Relaxed point defects in Li7Zr16N24 (Pmmm)

Each is one defect in a periodic cell, named by the atoms that it adds and removes. Nearby atoms may have rearranged, and its site needn't be the most stable one. Unless it was free, the lattice is the bulk crystal's, which may come from another functional.

One interstitial H atom (HLi7N24Zr16), relaxed in r2SCAN with the lattice free:
48
Lattice="-6.5233 0 0 0 0 -8.6972 0 -9.9603 0" pbc="T T T"
Li -3.26 -9.953 -8.689
N -4.868 -8.003 -8.691
N -1.651 -8.003 -8.691
N -4.868 -1.942 -8.69
N -1.651 -1.942 -8.69
H -6.521 -9.953 -7.617
N -6.521 -9.953 -6.579
N -3.26 -9.953 -6.537
Zr -4.854 -8.299 -6.536
Zr -1.666 -8.299 -6.536
N -6.521 -6.875 -6.521
N -3.26 -6.86 -6.517
Li -4.883 -4.973 -6.517
Li -1.636 -4.973 -6.517
N -6.521 -3.071 -6.521
N -3.26 -3.085 -6.517
Zr -4.854 -1.646 -6.536
Zr -1.666 -1.646 -6.536
Li -3.26 -9.953 -4.351
N -4.89 -8.054 -4.358
N -1.629 -8.054 -4.358
N -4.89 -1.891 -4.358
N -1.629 -1.891 -4.358
Li -6.521 -9.953 -4.341
Zr -6.521 -6.584 -4.346
Zr -3.26 -6.579 -4.312
N -4.892 -4.973 -4.337
N -1.627 -4.973 -4.337
Zr -6.521 -3.361 -4.346
Zr -3.26 -3.367 -4.312
N -6.521 -9.953 -2.264
N -6.521 -6.89 -2.171
N -3.26 -6.885 -2.179
Li -4.916 -4.973 -2.176
Li -1.603 -4.973 -2.176
N -6.521 -3.056 -2.171
N -3.26 -3.06 -2.179
N -3.26 -9.953 -2.149
Zr -4.906 -8.369 -2.15
Zr -1.613 -8.369 -2.15
Zr -4.906 -1.577 -2.15
Zr -1.613 -1.577 -2.15
Zr -6.521 -6.574 -0.001
Zr -3.26 -6.557 -0.031
N -4.899 -4.973 -0.009
N -1.621 -4.973 -0.009
Zr -6.521 -3.372 -0.001
Zr -3.26 -3.388 -0.031
